Relaxed structures: Fr3OI

In Fr3OI, one O atom in 6 was replaced by H, N or Cl. All runs used one cell of 30 atoms, in which the atoms and the lattice relaxed.

Fr3OI (P63/mmc), relaxed in PBEsol (VASP):
{"group": "P6_3/mmc", "cell": {"a": 8.13, "c": 7.184}, "sites": [["Fr", "6h", 0.1575, 0.3149, 0.25], ["I", "2d", "1/3", "2/3", 0.75], ["O", "2a", 0, 0, 0]]}

H substituting for O in Fr3OI (P63/mmc), 1 in 6, relaxed in r2SCAN (VASP):
{"group": "R-3", "cell": {"a": 14.603, "c": 22.196}, "sites": [["Fr", "18f", 0.0016, 0.1625, 0.0939], ["Fr", "18f", 0.0018, 0.1552, 0.4181], ["Fr", "18f", 0.0027, 0.8465, 0.2549], ["H", "3a", 0, 0, 0], ["I", "18f", 0.0035, 0.341, 0.5831], ["O", "3b", 0, 0, 0.5], ["O", "6c", 0, 0, 0.1662], ["O", "6c", 0, 0, 0.3347]]}

H substituting for O in Fr3OI (P63/mmc), 1 in 6, relaxed in PBEsol (VASP):
{"group": "R-3", "cell": {"a": 14.298, "c": 21.786}, "sites": [["Fr", "18f", 0.0015, 0.1632, 0.0931], ["Fr", "18f", 0.0016, 0.1563, 0.418], ["Fr", "18f", 0.0026, 0.8454, 0.2545], ["H", "3a", 0, 0, 0], ["I", "18f", 0.0031, 0.3411, 0.5825], ["O", "3b", 0, 0, 0.5], ["O", "6c", 0, 0, 0.1663], ["O", "6c", 0, 0, 0.3347]]}

N substituting for O in Fr3OI (P63/mmc), 1 in 6, spin-polarized, relaxed in r2SCAN (VASP):
{"group": "R-3", "cell": {"a": 14.43, "c": 21.944}, "sites": [["Fr", "18f", 0.0002, 0.8443, 0.2502], ["Fr", "18f", 0.0002, 0.84, 0.9136], ["Fr", "18f", 0.0004, 0.156, 0.4167], ["I", "18f", 0.0004, 0.6677, 0.4158], ["N", "3a", 0, 0, 0], ["O", "3b", 0, 0, 0.5], ["O", "6c", 0, 0, 0.166], ["O", "6c", 0, 0, 0.3331]]}

N substituting for O in Fr3OI (P63/mmc), 1 in 6, spin-polarized, relaxed in PBEsol (VASP):
{"group": "R-3", "cell": {"a": 14.124, "c": 21.553}, "sites": [["Fr", "18f", 0.0001, 0.8386, 0.9144], ["Fr", "18f", 0.0003, 0.8431, 0.2497], ["Fr", "18f", 0.0004, 0.1572, 0.4166], ["I", "18f", 0.0002, 0.6674, 0.4159], ["N", "3a", 0, 0, 0], ["O", "3b", 0, 0, 0.5], ["O", "6c", 0, 0, 0.1653], ["O", "6c", 0, 0, 0.3328]]}

Cl substituting for O in Fr3OI (P63/mmc), 1 in 6, relaxed in r2SCAN (VASP):
{"group": "R-3", "cell": {"a": 14.598, "c": 22.898}, "sites": [["Cl", "3a", 0, 0, 0], ["Fr", "18f", 0.0008, 0.165, 0.1066], ["Fr", "18f", 0.0014, 0.846, 0.2618], ["Fr", "18f", 0.002, 0.1553, 0.4203], ["I", "18f", 0.0018, 0.3291, 0.9168], ["O", "3b", 0, 0, 0.5], ["O", "6c", 0, 0, 0.1749], ["O", "6c", 0, 0, 0.3389]]}

Cl substituting for O in Fr3OI (P63/mmc), 1 in 6, relaxed in PBEsol (VASP):
{"group": "R-3", "cell": {"a": 14.297, "c": 22.521}, "sites": [["Cl", "3a", 0, 0, 0], ["Fr", "18f", 0.0008, 0.1657, 0.1067], ["Fr", "18f", 0.0017, 0.8451, 0.2619], ["Fr", "18f", 0.0019, 0.1564, 0.4204], ["I", "18f", 0.0028, 0.3297, 0.9158], ["O", "3b", 0, 0, 0.5], ["O", "6c", 0, 0, 0.1758], ["O", "6c", 0, 0, 0.3394]]}
